Relaxed crystal structures

NaY2F7 (R-3m), relaxed in r2SCAN:
{"group": "R-3m", "cell": {"a": 3.923, "c": 31.66}, "sites": [["Na", "3a", 0, 0, 0], ["Y", "6c", 0, 0, 0.4309], ["F", "3b", 0, 0, 0.5], ["F", "6c", 0, 0, 0.0807], ["F", "6c", 0, 0, 0.2208], ["F", "6c", 0, 0, 0.3638]]}

NaYBr4 (P2/c), relaxed in r2SCAN:
{"group": "P2/c", "cell": {"a": 6.697, "b": 8.148, "c": 7.164, "beta": 87.73}, "sites": [["Y", "2e", 0, 0.1511, 0.25], ["Na", "2f", 0.5, 0.6394, 0.25], ["Br", "4g", 0.2315, 0.1069, 0.568], ["Br", "4g", 0.2529, 0.3761, 0.0912]]}

Na3YI2Br4 (P21/c), relaxed in r2SCAN:
{"group": "P2_1/n", "cell": {"a": 7.268, "b": 7.773, "c": 11.479, "beta": 88.98}, "sites": [["Y", "2a", 0, 0, 0], ["Na", "2d", 0, 0, 0.5], ["Na", "4e", 0.9201, 0.5847, 0.2495], ["I", "4e", 0.1579, 0.9406, 0.2399], ["Br", "4e", 0.6939, 0.8116, 0.0763], ["Br", "4e", 0.1779, 0.7004, 0.9205]]}

Cs2NaYBr6 (I4/m), relaxed in r2SCAN:
{"group": "I4/m", "cell": {"a": 7.993, "c": 11.405}, "sites": [["Y", "2a", 0, 0, 0], ["Na", "2b", 0, 0, 0.5], ["Cs", "4d", 0, 0.5, 0.25], ["Br", "4e", 0, 0, 0.2444], ["Br", "8h", 0.2697, 0.2202, 0]]}

Cs2NaYBr6 (R-3m), relaxed in r2SCAN:
{"group": "R-3m", "cell": {"a": 7.955, "c": 40.459}, "sites": [["Y", "3a", 0, 0, 0], ["Y", "3b", 0, 0, 0.5], ["Na", "6c", 0, 0, 0.4125], ["Cs", "6c", 0, 0, 0.1263], ["Cs", "6c", 0, 0, 0.2905], ["Br", "18h", 0.1646, 0.8354, 0.4595], ["Br", "18h", 0.1697, 0.8303, 0.6268]]}

Cs2NaYBr6 (P21/c), relaxed in r2SCAN:
{"group": "P2_1/n", "cell": {"a": 8.035, "b": 8, "c": 11.338, "beta": 89.99}, "sites": [["Y", "2a", 0, 0, 0], ["Na", "2d", 0, 0, 0.5], ["Cs", "4e", 0.999, 0.5082, 0.2502], ["Br", "4e", 0.0271, 1, 0.2448], ["Br", "4e", 0.7419, 0.7686, 0.0142], ["Br", "4e", 0.2306, 0.7409, 0.9867]]}
